Relaxed point defects in Ag2HgSnSe4 (I-4)

Each is one defect in a periodic cell, named by the atoms that it adds and removes. Nearby atoms may have rearranged, and its site needn't be the most stable one. Unless it was free, the lattice is the bulk crystal's, which may come from another functional.

One Se vacancy (Ag12Hg6Se23Sn6, charge +2), relaxed in r2SCAN+rVV10:
47
Lattice="3.05 -9.15 -5.958 3.05 9.15 -5.958 9.15 -3.05 5.958" pbc="T T T"
Ag 6.11 -3.071 -9.039
Hg 9.502 -0.459 -8.464
Ag 5.719 3.374 -8.497
Se 4.623 -4.542 -7.495
Se 7.475 -1.618 -7.368
Se 4.587 1.386 -7.422
Sn 6.103 -6.029 -6.049
Ag 3.102 -3.005 -6.029
Ag 9.274 -3.012 -6.021
Ag 3.071 3.018 -5.991
Sn 6.088 -0.003 -5.905
Ag 9.192 3.002 -5.948
Sn 6.115 6.097 -5.933
Se 7.637 -4.583 -4.609
Se 4.582 -1.491 -4.488
Se 10.702 -1.409 -4.49
Se 7.654 1.451 -4.507
Se 4.607 4.589 -4.518
Se 13.626 -4.689 -4.445
Ag 9.074 -6.042 -3.051
Hg 12.062 -3.096 -2.979
Hg 6.155 -3.046 -3.023
Ag 3.084 0.009 -3.006
Hg 6.203 3.079 -3.015
Ag 9.151 0.004 -2.936
Se 10.667 -10.579 -1.479
Se 7.669 -1.531 -1.456
Se 10.66 1.537 -1.468
Se 4.497 1.599 -1.536
Se 7.747 4.564 -1.47
Se 7.757 -7.634 -1.421
Se 10.543 -4.607 -1.437
Se 4.597 -4.533 -1.416
Se 1.643 -1.502 -1.438
Ag 11.792 5.722 -0.368
Ag 6.1 0.088 -0.134
Sn 9.12 -3.047 0.008
Sn 9.134 2.969 -0.005
Sn 9.257 -9.127 0.081
Se 10.68 -1.606 1.432
Se 4.59 -1.49 1.389
Se 7.565 1.578 1.446
Se 10.761 -7.601 1.466
Se 7.594 -4.503 1.469
Hg 9.191 0.031 2.847
Hg 9.156 -6.03 2.978
Ag 6.101 -2.953 2.959

One Se vacancy (Ag12Hg6Se23Sn6, charge -2), relaxed in r2SCAN+rVV10:
47
Lattice="3.05 -9.15 -5.958 3.05 9.15 -5.958 9.15 -3.05 5.958" pbc="T T T"
Ag 6.457 -3.033 -8.852
Ag 5.944 3.099 -8.645
Se 7.779 -1.349 -7.455
Se 4.821 -4.488 -7.434
Se 4.553 1.369 -7.263
Ag 9.136 -3.122 -6.072
Ag 3.149 -3.079 -5.994
Sn 5.858 -6.474 -5.902
Sn 6.178 -0.143 -5.927
Se 7.608 -4.771 -4.676
Se 7.696 1.458 -4.6
Se 4.659 4.584 -4.597
Se 10.734 -1.546 -4.523
Se 13.737 -4.797 -4.423
Se 4.635 -1.524 -4.426
Hg 4.756 -8.039 -3.352
Hg 6.314 -3.19 -3.089
Hg 12.215 -3.124 -2.987
Ag 9.142 -0.067 -3.002
Hg 6.192 3.026 -3.004
Ag 8.889 -6.148 -2.859
Ag 3.246 0.158 -2.937
Se 7.622 -8.031 -1.628
Se 7.859 4.639 -1.575
Se 10.792 -10.572 -1.466
Se 1.715 -1.487 -1.463
Se 10.637 1.535 -1.495
Se 10.576 -4.639 -1.443
Se 4.615 -4.521 -1.402
Se 7.671 -1.56 -1.395
Se 4.765 1.557 -1.402
Ag 6.357 -6.251 -0.183
Ag 11.955 5.803 -0.205
Sn 9.19 -9.174 -0.012
Sn 9.174 -3.076 0.024
Sn 9.122 3.029 -0.039
Sn 3.174 -2.989 0.075
Ag 12.106 -0.038 0.065
Ag 5.978 -0.249 0.214
Se 7.543 1.617 1.411
Se 10.752 -7.719 1.479
Se 7.609 -4.529 1.466
Se 10.598 -1.61 1.568
Se 4.167 -1.352 1.734
Ag 6.136 -2.716 2.777
Hg 9.25 -6.06 2.986
Hg 9.255 0.354 2.981

One Se vacancy (Ag12Hg6Se23Sn6, charge +1, atomic moments summing to 0.7 μB), relaxed in r2SCAN+rVV10:
47
Lattice="3.05 -9.15 -5.958 3.05 9.15 -5.958 9.15 -3.05 5.958" pbc="T T T"
Ag 6.127 -3.112 -9.048
Hg 9.48 -0.436 -8.474
Ag 5.721 3.368 -8.513
Se 4.729 -4.559 -7.407
Se 7.467 -1.608 -7.382
Se 4.579 1.382 -7.437
Ag 3.151 -3.018 -6.043
Ag 9.242 -3.039 -6.01
Sn 6.089 0.007 -5.905
Sn 5.857 -6.306 -5.775
Se 7.603 -4.648 -4.684
Se 13.654 -4.679 -4.469
Se 4.595 -1.475 -4.473
Se 10.697 -1.414 -4.504
Se 7.65 1.476 -4.517
Se 4.63 4.583 -4.546
Ag 9.071 -6.034 -3.093
Hg 6.232 -3.099 -3.103
Hg 12.052 -3.132 -2.998
Ag 3.117 0.069 -2.995
Hg 6.141 3.032 -2.953
Ag 9.125 -0.005 -2.936
Se 10.677 -10.535 -1.511
Se 1.653 -1.48 -1.459
Se 7.647 -1.545 -1.456
Se 10.649 1.544 -1.479
Se 4.469 1.639 -1.469
Se 7.75 4.577 -1.497
Se 7.764 -7.627 -1.435
Se 10.543 -4.62 -1.429
Se 4.597 -4.509 -1.448
Ag 11.795 5.76 -0.396
Ag 6.082 0.103 -0.142
Ag 6.143 -6.119 -0.003
Sn 3.066 -3.042 0.006
Sn 9.136 -3.027 0.004
Ag 12.21 -0.039 -0.038
Sn 9.133 2.998 -0.016
Sn 9.253 -9.128 0.072
Se 4.586 -1.489 1.388
Se 7.595 1.571 1.433
Se 10.759 -7.59 1.451
Se 7.613 -4.493 1.462
Se 10.66 -1.582 1.454
Hg 9.288 0.163 2.926
Hg 9.165 -6.031 2.984
Ag 6.12 -2.941 2.956

One Se vacancy (Ag12Hg6Se23Sn6, charge -1, atomic moments summing to 0.7 μB), loosely relaxed in r2SCAN+rVV10:
47
Lattice="3.05 -9.15 -5.958 3.05 9.15 -5.958 9.15 -3.05 5.958" pbc="T T T"
Ag 6.449 -3.048 -8.725
Ag 6.023 3.05 -8.745
Se 7.744 -1.182 -7.55
Se 4.804 -4.604 -7.395
Se 4.567 1.411 -7.369
Ag 9.17 -2.977 -6.21
Ag 3.136 -3.096 -6.016
Sn 6.142 -0.044 -5.939
Sn 6.037 -6.293 -5.769
Se 7.735 -4.602 -4.645
Se 4.644 -1.524 -4.481
Se 10.703 -1.481 -4.542
Se 7.626 1.524 -4.546
Se 4.596 4.582 -4.546
Se 13.739 -4.834 -4.373
Hg 4.649 -8.279 -3.785
Hg 12.174 -3.119 -3.062
Hg 6.291 -3.128 -3.019
Ag 9.094 -0.011 -3.016
Ag 3.243 0.065 -2.925
Hg 6.11 3.077 -2.908
Ag 8.909 -6.116 -2.846
Se 7.635 -8.004 -1.648
Se 7.857 4.625 -1.553
Se 10.598 -4.622 -1.453
Se 10.631 1.517 -1.484
Se 10.774 -10.632 -1.417
Se 4.63 -4.587 -1.427
Se 1.682 -1.527 -1.431
Se 7.692 -1.532 -1.369
Se 4.671 1.518 -1.324
Ag 6.379 -6.303 -0.135
Sn 9.198 -9.151 -0.03
Sn 9.186 -3.084 0.03
Ag 12.123 -0.066 0.037
Sn 9.14 3.015 -0.021
Ag 12.041 5.839 -0.036
Sn 3.144 -3.065 0.056
Ag 6.019 -0.284 0.291
Se 10.744 -7.706 1.472
Se 7.61 -4.535 1.456
Se 7.562 1.614 1.455
Se 10.653 -1.636 1.558
Se 4.172 -1.437 1.711
Ag 6.166 -2.717 2.772
Hg 9.215 -6.067 2.998
Hg 9.21 0.215 2.957

One Ag vacancy (Ag11Hg6Se24Sn6, charge -1), relaxed in r2SCAN+rVV10:
47
Lattice="3.05 -9.15 -5.958 3.05 9.15 -5.958 9.15 -3.05 5.958" pbc="T T T"
Ag 6.076 -3.012 -8.942
Se 4.904 1.614 -7.602
Se 4.639 -4.575 -7.389
Se 7.592 -1.511 -7.41
Ag 3.204 2.933 -6.083
Ag 9.185 -3.055 -5.963
Sn 6.073 0.007 -5.994
Sn 6.073 -6.129 -5.921
Ag 3.159 -9.018 -5.818
Se 7.61 -4.615 -4.519
Se 13.697 -4.582 -4.517
Se 4.597 -1.491 -4.525
Se 10.707 -1.477 -4.501
Se 7.616 1.457 -4.523
Se 4.562 4.644 -4.525
Se 4.473 -7.304 -4.315
Hg 5.987 -9.078 -3.083
Ag 9.122 -6.093 -2.955
Ag 3.023 -0.032 -2.999
Ag 9.166 0.009 -2.966
Hg 6.081 3.04 -3.015
Hg 6.024 -3.165 -2.894
Hg 12.273 -2.946 -2.866
Se 4.255 -4.667 -1.64
Se 7.669 -1.579 -1.48
Se 4.494 1.525 -1.451
Se 10.666 1.536 -1.451
Se 7.692 4.526 -1.47
Se 10.619 -10.659 -1.434
Se 7.647 -7.646 -1.438
Se 10.663 -4.568 -1.445
Se 1.528 -1.512 -1.416
Ag 5.964 -5.99 -0.107
Sn 9.163 -9.11 0.027
Sn 3.055 -3.071 -0.047
Sn 9.155 -3.069 -0.009
Ag 6.116 -0.011 0.018
Sn 9.189 3.04 -0.004
Ag 12.092 -6.213 0.129
Se 7.638 -4.556 1.428
Se 10.681 -1.559 1.401
Se 4.527 -1.587 1.457
Se 7.65 1.596 1.462
Se 10.766 -7.921 1.627
Hg 9.261 -6.159 2.884
Ag 6.113 -3.053 2.976
Hg 9.17 -0.004 2.997

One Hg vacancy (Ag12Hg5Se24Sn6, charge -2), relaxed in r2SCAN+rVV10:
47
Lattice="3.05 -9.15 -5.958 3.05 9.15 -5.958 9.15 -3.05 5.958" pbc="T T T"
Ag 6.17 -3.209 -9.083
Hg 9.149 -0.064 -8.939
Ag 6.106 3.051 -8.871
Se 4.624 -4.577 -7.396
Se 7.546 -1.574 -7.423
Se 4.632 1.503 -7.334
Ag 9.33 -3.219 -6.148
Sn 6.15 -6.156 -6.025
Sn 12.181 -0.014 -5.967
Ag 3.054 9.136 -5.964
Sn 6.198 0.013 -5.896
Sn 6.051 6.071 -5.901
Ag 9.035 2.9 -5.749
Ag 3.188 3.203 -5.747
Se 7.596 -4.59 -4.559
Se 4.596 -7.557 -4.503
Se 13.7 -4.667 -4.507
Se 4.574 -1.452 -4.514
Se 10.649 -1.508 -4.546
Se 7.309 1.592 -4.287
Se 4.925 4.509 -4.294
Ag 9.109 0.136 -3.125
Ag 9.109 -6.106 -3.029
Hg 6.091 -3.035 -2.971
Hg 12.246 -3.019 -2.963
Hg 12.128 3.062 -2.96
Ag 3.218 0.095 -2.827
Ag 8.962 6.052 -2.842
Se 4.674 1.886 -1.682
Se 7.543 4.216 -1.708
Se 10.594 -10.656 -1.492
Se 10.579 -4.549 -1.475
Se 1.619 -1.537 -1.489
Se 7.704 -1.481 -1.472
Se 7.64 -7.619 -1.421
Se 4.552 -4.549 -1.401
Se 10.648 1.48 -1.397
Ag 5.941 0.159 -0.183
Sn 9.096 3.088 -0.081
Ag 12.172 -6.09 0.012
Sn 9.123 -3.027 0.001
Se 4.613 -1.539 1.385
Se 7.633 1.562 1.409
Se 10.633 -7.701 1.473
Se 7.58 -4.47 1.473
Se 10.711 -1.626 1.462
Hg 9.2 0.02 2.932

One Sn vacancy (Ag12Hg6Se24Sn5, charge -4), loosely relaxed in r2SCAN+rVV10:
47
Lattice="3.05 -9.15 -5.958 3.05 9.15 -5.958 9.15 -3.05 5.958" pbc="T T T"
Ag 6.107 -0.082 -11.659
Hg 9.092 -0.657 -8.911
Ag 5.924 2.927 -8.775
Ag 6.315 -2.928 -8.696
Se 4.601 -4.555 -7.326
Se 7.399 -1.19 -7.149
Se 4.822 1.289 -7.117
Ag 8.686 -3.156 -6.164
Ag 3.264 3.071 -6.119
Sn 6.079 -6.167 -5.927
Sn 6.068 6.016 -5.933
Ag 3.049 -2.767 -5.771
Ag 9.353 2.685 -5.703
Se 4.867 -1.252 -4.782
Se 7.408 1.294 -4.825
Se 10.59 -1.5 -4.727
Se 4.652 -7.6 -4.376
Se 7.414 -4.648 -4.382
Se 4.638 4.649 -4.373
Se 13.619 -4.633 -4.282
Ag 3.18 -0.198 -3.155
Ag 8.965 0.079 -3.162
Hg 5.276 -3.011 -3.07
Hg 6.65 2.911 -3.067
Ag 9.191 -5.975 -2.96
Ag 9.086 6.127 -2.964
Hg 12.243 -2.144 -2.898
Hg 12.225 3.013 -2.946
Se 7.744 -7.754 -1.63
Se 7.626 -1.685 -1.626
Se 4.465 1.646 -1.612
Se 10.691 -4.386 -1.538
Se 10.559 1.505 -1.466
Se 10.69 -10.709 -1.425
Se 1.611 -1.536 -1.43
Se 4.561 -4.709 -1.289
Se 7.655 4.601 -1.319
Ag 6.228 0.131 -0.318
Sn 9.166 -9.132 -0.079
Sn 9.126 -3.035 -0.083
Sn 9.231 3.088 0.092
Se 4.673 -1.555 1.241
Se 10.705 -7.691 1.427
Se 10.672 -1.6 1.403
Se 7.642 1.575 1.437
Se 7.653 -4.528 1.458
Hg 9.271 0.002 2.984

One Sn vacancy (Ag12Hg6Se24Sn5, charge -3, atomic moments summing to 0.7 μB), loosely relaxed in r2SCAN+rVV10:
47
Lattice="3.05 -9.15 -5.958 3.05 9.15 -5.958 9.15 -3.05 5.958" pbc="T T T"
Ag 6.109 -0.058 -11.787
Ag 6.246 -2.948 -8.791
Hg 8.986 -0.396 -8.838
Ag 5.98 2.931 -8.819
Se 4.626 -4.548 -7.339
Se 7.365 -1.32 -7.154
Se 4.843 1.37 -7.131
Sn 6.107 -6.161 -5.959
Ag 8.86 -3.113 -6.046
Ag 3.184 3.058 -6.027
Sn 6.087 6.057 -5.937
Ag 3.048 -2.836 -5.773
Ag 9.276 2.769 -5.786
Se 4.849 -1.259 -4.828
Se 7.433 1.303 -4.796
Se 10.635 -1.508 -4.595
Se 4.625 -7.579 -4.425
Se 7.453 -4.623 -4.41
Se 13.661 -4.63 -4.358
Se 4.625 4.638 -4.409
Ag 3.197 -0.191 -3.186
Ag 8.988 0.082 -3.157
Hg 5.454 -2.947 -3.096
Hg 6.492 2.881 -3.088
Ag 9.161 -5.996 -2.966
Hg 12.215 3.032 -2.95
Hg 12.336 -2.543 -2.851
Se 7.724 -7.728 -1.578
Se 7.644 -1.636 -1.608
Se 4.489 1.577 -1.584
Se 10.675 -4.447 -1.504
Se 1.627 -1.515 -1.459
Se 10.574 1.498 -1.474
Se 10.663 -10.684 -1.444
Se 7.655 4.595 -1.384
Se 4.556 -4.658 -1.339
Ag 6.178 0.053 -0.191
Sn 9.128 -3.013 -0.06
Sn 9.149 -9.155 -0.025
Sn 9.197 3.085 0.042
Se 10.703 -7.699 1.445
Se 7.647 -4.528 1.435
Se 10.685 -1.588 1.431
Se 4.596 -1.534 1.361
Se 7.635 1.593 1.445
Ag 6.075 -3.034 2.967
Hg 9.238 0.032 2.992

One interstitial Se atom (Ag12Hg6Se25Sn6, charge -2), loosely relaxed in r2SCAN+rVV10:
49
Lattice="3.05 -9.15 -5.958 3.05 9.15 -5.958 9.15 -3.05 5.958" pbc="T T T"
Ag 6.062 -0.095 -11.732
Ag 6.128 2.875 -8.96
Ag 5.748 -3.032 -8.877
Se 7.39 -1.434 -7.643
Se 4.498 -4.662 -7.292
Se 4.608 1.966 -7.003
Ag 8.899 -2.991 -6.217
Sn 6.124 -6.144 -6.009
Sn 6.019 0.042 -6.023
Ag 9.109 3.078 -5.77
Se 10.806 -1.661 -4.881
Se 7.627 -4.626 -4.57
Se 4.732 -7.649 -4.471
Se 4.524 -1.45 -4.548
Se 7.839 1.039 -4.545
Se 13.484 -4.157 -4.098
Se 5.198 4.844 -4.001
Hg 6.822 2.97 -3.154
Hg 6.005 -3.138 -3.085
Ag 9.168 -6.104 -3.021
Ag 9.359 -0.83 -2.987
Hg 6.321 -9.257 -2.907
Ag 2.974 -0.01 -2.93
Ag 9.081 6.098 -2.855
Hg 12.125 -2.53 -2.555
Hg 12.261 2.671 -2.524
Se 9.874 1.694 -2.289
Se 4.538 1.731 -1.7
Se 10.506 -4.447 -1.48
Se 10.719 -10.632 -1.443
Se 7.715 -7.544 -1.407
Se 4.53 -4.608 -1.421
Se 1.626 -1.604 -1.35
Se 7.523 -1.64 -1.402
Se 7.748 4.557 -1.24
Ag 11.144 -0.123 -0.797
Ag 6.168 0.358 -0.201
Sn 9.24 -9.085 -0.034
Ag 12.072 -6 -0.038
Sn 8.95 -3.173 0.105
Sn 3.257 -2.991 0.133
Sn 9.458 3.135 0.146
Se 11.718 2.046 0.626
Se 10.61 -1.673 1.341
Se 4.859 -1.403 1.378
Se 7.713 1.676 1.426
Se 10.715 -7.686 1.518
Se 7.68 -4.62 1.694
Hg 9.163 -0.008 2.831

One interstitial Se atom (Ag12Hg6Se25Sn6, charge -1, atomic moments summing to 0.7 μB), loosely relaxed in r2SCAN+rVV10:
49
Lattice="3.05 -9.15 -5.958 3.05 9.15 -5.958 9.15 -3.05 5.958" pbc="T T T"
Ag 6.128 -2.951 -9.117
Ag 6.125 2.954 -8.9
Se 7.437 -1.355 -7.527
Se 4.7 -4.552 -7.45
Se 4.575 1.94 -7.033
Ag 8.865 -3.005 -6.127
Sn 6.105 -6.105 -5.998
Sn 5.959 0.058 -5.963
Ag 15.181 -3.106 -5.831
Ag 9.038 3.034 -5.779
Se 10.868 -1.73 -4.842
Se 4.645 -7.586 -4.5
Se 7.605 -4.641 -4.514
Se 4.492 -1.48 -4.536
Se 7.717 1.138 -4.479
Se 13.575 -4.242 -4.107
Se 5.157 4.709 -4.076
Ag 9.322 -0.732 -3.124
Hg 6.251 -9.136 -2.968
Ag 9.16 -6.105 -2.986
Hg 6.019 -3.088 -3.041
Ag 2.959 -0.017 -2.963
Hg 6.687 2.855 -2.779
Ag 9.124 6.122 -2.848
Hg 12.252 2.81 -2.733
Hg 12.137 -2.612 -2.556
Se 9.911 1.709 -2.235
Se 4.505 1.614 -1.59
Se 10.744 -10.593 -1.484
Se 7.688 -7.559 -1.374
Se 4.523 -4.567 -1.403
Se 10.554 -4.497 -1.448
Se 1.585 -1.577 -1.361
Se 7.592 -1.613 -1.432
Se 7.773 4.622 -1.195
Ag 11.074 -0.212 -0.854
Ag 12.172 -6.123 -0.093
Ag 6.183 0.226 -0.106
Sn 9.235 -9.111 -0.043
Sn 8.976 -3.181 0.082
Sn 3.187 -2.987 0.122
Sn 9.45 3.114 0.167
Se 11.712 1.941 0.535
Se 10.597 -1.668 1.345
Se 4.773 -1.442 1.43
Se 7.702 1.677 1.439
Se 10.727 -7.694 1.481
Se 7.611 -4.606 1.627
Hg 9.229 0.071 2.86

One interstitial Ag atom (Ag13Hg6Se24Sn6, charge +1), relaxed in r2SCAN+rVV10:
49
Lattice="3.05 -9.15 -5.958 3.05 9.15 -5.958 9.15 -3.05 5.958" pbc="T T T"
Ag 6.133 -3.017 -8.988
Ag 6.125 2.973 -8.846
Se 4.727 -4.598 -7.456
Se 7.545 -1.491 -7.423
Se 4.573 1.561 -7.33
Sn 6.146 -6.139 -5.975
Ag 3.096 -3.135 -5.998
Sn 6.093 0.022 -5.964
Sn 12.176 -0.026 -5.962
Ag 3.045 -9.086 -5.944
Ag 9.173 -2.948 -5.94
Ag 9.155 2.961 -5.912
Se 7.629 -4.598 -4.566
Se 4.508 -1.429 -4.561
Se 4.563 4.637 -4.561
Se 4.606 -7.553 -4.507
Se 13.733 -4.547 -4.473
Se 7.601 1.433 -4.458
Se 10.661 -1.411 -4.438
Hg 5.881 -3.182 -3.188
Hg 6.098 -9.212 -3.041
Hg 12.209 -2.984 -2.959
Hg 6.091 3.1 -3.049
Ag 8.971 -6.011 -2.876
Ag 3.181 -0.044 -2.808
Ag 9.12 0.019 -2.847
Se 10.563 -10.704 -1.484
Se 7.643 -7.7 -1.461
Se 10.681 -4.633 -1.49
Se 7.644 -1.762 -1.529
Se 10.637 1.765 -1.518
Se 7.616 4.646 -1.485
Se 4.546 -4.606 -1.421
Se 1.559 -1.523 -1.426
Se 4.635 1.551 -1.426
Sn 9.156 -3.218 -0.025
Sn 3.057 -3.06 -0.03
Ag 6.266 -0.008 0.002
Ag 9.142 0.002 0.032
Ag 12.03 0.039 0.022
Sn 9.139 3.235 -0.011
Se 10.758 -7.797 1.417
Se 4.587 -1.56 1.371
Se 7.615 -4.587 1.475
Se 10.645 -1.737 1.524
Se 7.651 1.745 1.528
Hg 9.406 -6.032 2.771
Ag 6.054 -3.053 2.912
Hg 9.146 -0.004 3.124

One interstitial Hg atom (Ag12Hg7Se24Sn6, charge +2), loosely relaxed in r2SCAN+rVV10:
49
Lattice="3.05 -9.15 -5.958 3.05 9.15 -5.958 9.15 -3.05 5.958" pbc="T T T"
Ag 6.16 -3.001 -9.106
Se 7.662 -1.569 -7.488
Se 4.865 1.439 -7.508
Se 4.736 -4.405 -7.4
Ag 9.165 -3.053 -5.96
Sn 6.251 -0.109 -5.975
Sn 6.07 -6.028 -5.921
Ag 3.063 -3.045 -5.884
Sn 12.132 0.019 -5.929
Hg 3.026 4.23 -5.883
Ag 3.187 1.42 -5.677
Se 7.693 1.469 -4.552
Se 4.512 -7.462 -4.491
Se 7.622 -4.59 -4.498
Se 13.707 -4.565 -4.539
Se 10.729 -1.547 -4.491
Se 4.603 -1.406 -4.5
Se 4.944 4.689 -4.351
Ag 2.902 0.039 -3.155
Ag 9.108 -0.157 -3.08
Hg 6.05 -9.03 -3.014
Ag 3.065 -5.871 -3.01
Hg 6.121 -3.022 -2.993
Ag 9.086 -6.009 -2.874
Hg 12.183 -3.093 -2.885
Hg 11.967 -8.681 -2.672
Hg 6.254 2.616 -2.713
Se 10.403 1.686 -1.604
Se 1.558 -1.473 -1.453
Se 7.602 4.59 -1.546
Se 10.611 -10.567 -1.436
Se 7.642 -7.614 -1.433
Se 4.539 -4.483 -1.441
Se 7.604 -1.463 -1.444
Se 4.323 1.479 -1.446
Se 10.578 -4.521 -1.343
Ag 12.202 -12.115 -0.009
Ag 6.113 -6.039 -0.03
Sn 9.013 -3.003 0.016
Sn 3.158 -2.877 -0.042
Ag 6.069 0.109 -0.012
Sn 9.031 3.206 0.034
Se 7.526 1.715 1.449
Se 10.582 -7.624 1.458
Se 7.491 -4.438 1.482
Se 4.588 -1.446 1.489
Se 10.272 -1.455 1.645
Hg 9.166 -5.909 2.858
Ag 6.051 -2.915 3.049

One interstitial Sn atom (Ag12Hg6Se24Sn7, charge +2), relaxed in r2SCAN+rVV10:
49
Lattice="3.05 -9.15 -5.958 3.05 9.15 -5.958 9.15 -3.05 5.958" pbc="T T T"
Ag 5.947 -2.912 -9.239
Hg 9.16 -0.199 -9.017
Ag 6.191 2.931 -8.928
Se 7.478 -1.63 -7.547
Se 4.631 1.517 -7.385
Se 4.829 -4.511 -7.301
Ag 8.992 2.949 -6.07
Sn 6.105 -0.083 -6.049
Sn 6.294 -6.134 -5.862
Ag 9.028 -2.953 -5.852
Sn 11.943 -0.077 -5.936
Ag 2.991 -3.168 -5.837
Ag 3.539 2.106 -5.12
Se 4.604 4.694 -4.689
Se 4.646 -7.6 -4.573
Se 13.574 -4.348 -4.63
Se 4.557 -1.471 -4.543
Se 7.619 1.34 -4.533
Se 7.776 -4.705 -4.377
Se 10.436 -1.372 -4.353
Hg 6.099 3.018 -3.195
Hg 6.128 -3.036 -3.11
Ag 3.163 0.153 -3.052
Hg 12.054 -2.919 -2.936
Ag 9.284 -6.263 -2.83
Ag 9.09 0.146 -2.623
Hg 12.147 -9.233 -1.729
Se 7.406 4.9 -1.744
Se 4.545 -4.556 -1.587
Se 1.636 -1.448 -1.581
Se 10.251 -10.829 -1.526
Se 7.579 -7.709 -1.538
Se 4.65 1.572 -1.468
Se 10.499 1.945 -1.465
Se 10.7 -4.598 -1.391
Se 7.651 -1.632 -1.428
Sn 3.115 -3.006 -0.176
Sn 8.897 3.565 -0.241
Sn 9.069 -3.203 -0.021
Ag 6.439 0.227 -0.011
Se 4.607 -1.412 1.157
Sn 10.627 1.09 1.171
Se 10.641 -7.938 1.404
Se 7.606 -4.772 1.359
Se 7.899 1.828 1.388
Se 10.257 -1.687 1.711
Ag 6.014 -3.112 2.466
Hg 9.461 -6.066 2.781
Ag 9.204 -2.979 5.843

Se in place of one Ag atom (Ag11Hg6Se25Sn6, charge +3), relaxed in r2SCAN+rVV10:
48
Lattice="3.05 -9.15 -5.958 3.05 9.15 -5.958 9.15 -3.05 5.958" pbc="T T T"
Ag 6.013 -3.115 -8.918
Hg 9.427 -0.298 -8.632
Se 4.654 1.424 -7.608
Se 4.57 -4.631 -7.387
Se 7.524 -1.609 -7.407
Ag 3.187 2.985 -6.089
Sn 6.097 -6.069 -5.957
Sn 6.203 0.033 -5.964
Ag 3.112 -3.073 -5.882
Ag 9.215 -3.075 -5.94
Sn 5.958 6.071 -5.9
Ag 3.118 -9.079 -5.845
Se 7.686 -4.702 -4.494
Se 13.733 -4.672 -4.545
Se 4.545 -1.324 -4.543
Se 10.604 -1.338 -4.498
Se 7.593 1.579 -4.517
Se 4.513 4.564 -4.469
Se 4.707 -7.652 -4.328
Hg 11.934 -3.231 -3.325
Hg 6.264 -2.881 -3.318
Se 3.088 -6.093 -2.973
Ag 2.969 0.083 -2.988
Ag 9.223 -6.085 -2.891
Ag 8.985 0.064 -2.926
Hg 6.047 3.05 -2.861
Hg 11.989 3.252 -2.791
Se 4.495 -4.528 -1.572
Se 7.603 -1.573 -1.456
Se 10.617 1.47 -1.459
Se 7.713 4.55 -1.463
Se 10.69 -10.696 -1.444
Se 7.751 -7.627 -1.393
Se 10.708 -4.559 -1.405
Se 1.584 -1.475 -1.427
Se 4.46 1.492 -1.399
Ag 6.078 -6.061 -0.06
Sn 9.223 -9.198 0.009
Sn 9.163 -3.038 -0.04
Ag 6.128 0.019 0.024
Sn 9.145 2.991 -0.017
Se 7.604 -4.497 1.39
Se 4.572 -1.634 1.374
Se 10.697 -1.538 1.353
Se 10.613 -7.551 1.524
Se 7.615 1.589 1.472
Hg 9.155 -0.026 2.889
Ag 6.104 -3.021 2.991

Se in place of one Ag atom (Ag11Hg6Se25Sn6, charge +1), relaxed in r2SCAN+rVV10:
48
Lattice="3.05 -9.15 -5.958 3.05 9.15 -5.958 9.15 -3.05 5.958" pbc="T T T"
Ag 5.939 -3.037 -9.191
Ag 5.946 3.068 -8.877
Hg 9.306 -0.387 -8.631
Se 4.612 -4.483 -7.452
Se 7.384 -1.638 -7.462
Se 4.569 1.404 -7.469
Sn 6.164 -5.966 -6.071
Ag 9.168 -3.015 -6.056
Sn 6.063 -0.018 -5.961
Ag 9.152 3.087 -5.878
Sn 6.169 5.943 -5.874
Sn 12.06 0.105 -5.769
Se 13.674 -4.608 -4.779
Se 4.585 -7.448 -4.592
Se 7.656 -4.591 -4.524
Se 4.577 -1.508 -4.504
Se 10.652 -1.539 -4.456
Se 7.622 1.404 -4.524
Se 4.568 4.538 -4.486
Hg 12.242 -3.273 -3.057
Ag 9.09 -6.111 -2.971
Hg 6.118 -3.05 -2.979
Ag 9.094 -0.084 -2.957
Hg 6.15 2.998 -2.995
Ag 3.084 -0.09 -2.918
Hg 12.117 3.12 -2.776
Se 4.551 -4.641 -1.486
Se 10.567 -4.602 -1.452
Se 4.508 1.544 -1.468
Se 7.694 4.562 -1.522
Se 10.662 -10.206 -1.438
Se 7.592 -7.63 -1.439
Se 7.629 -1.557 -1.391
Se 10.541 1.472 -1.436
Se 1.705 -1.604 -1.309
Se 0.354 0.686 -0.407
Ag 12.216 -0.044 -0.055
Ag 12.149 -6.11 0.037
Sn 9.114 -3.093 0.014
Ag 5.995 -0.035 0.021
Sn 9.036 2.989 -0.016
Se 10.751 -1.702 1.425
Se 4.632 -1.693 1.528
Se 7.537 1.53 1.462
Se 10.579 -7.572 1.557
Se 7.615 -4.486 1.558
Hg 9.453 0.165 2.653
Ag 6.32 -2.925 3.241

Ag in place of one Se atom (Ag13Hg6Se23Sn6, charge +1), loosely relaxed in r2SCAN+rVV10:
48
Lattice="3.05 -9.15 -5.958 3.05 9.15 -5.958 9.15 -3.05 5.958" pbc="T T T"
Ag 6.177 -3.202 -8.896
Hg 9.293 -0.079 -8.84
Ag 5.79 3.361 -8.643
Se 4.674 1.344 -7.614
Se 7.521 -1.463 -7.49
Se 4.739 -4.658 -7.319
Ag 9.168 -3.01 -6.091
Ag 3.174 2.937 -6.096
Ag 3.191 -2.997 -6.031
Sn 6.116 0.035 -5.931
Ag 9.18 3.055 -5.901
Sn 6.121 6.09 -5.942
Sn 5.866 -6.369 -5.687
Se 7.582 -4.645 -4.708
Se 10.653 -1.41 -4.555
Se 4.613 4.559 -4.563
Se 4.632 -1.441 -4.485
Se 7.579 1.535 -4.477
Se 13.712 -4.736 -4.395
Ag 4.039 -7.813 -4.168
Ag 9.092 -6.006 -3.101
Hg 11.99 -3.155 -3.097
Hg 6.259 -3.091 -3.081
Ag 3.085 0.038 -2.991
Ag 9.133 0.057 -2.966
Hg 6.03 3.051 -2.841
Se 10.746 -10.514 -1.475
Se 7.728 -7.576 -1.469
Se 4.602 -4.506 -1.464
Se 7.697 -1.533 -1.476
Se 10.689 1.538 -1.468
Se 7.764 4.574 -1.486
Se 10.584 -4.617 -1.439
Se 1.634 -1.477 -1.406
Se 4.437 1.553 -1.366
Ag 11.862 5.86 -0.202
Ag 6.136 0.04 -0.056
Sn 9.19 -9.121 -0.001
Sn 9.163 -3.029 -0.01
Sn 9.178 3.02 -0.026
Se 10.717 -7.58 1.384
Se 4.603 -1.557 1.435
Se 10.726 -1.575 1.399
Se 7.642 1.598 1.44
Se 7.648 -4.471 1.475
Hg 9.356 0.168 2.875
Hg 9.184 -6.031 2.988
Ag 6.185 -2.942 3.03
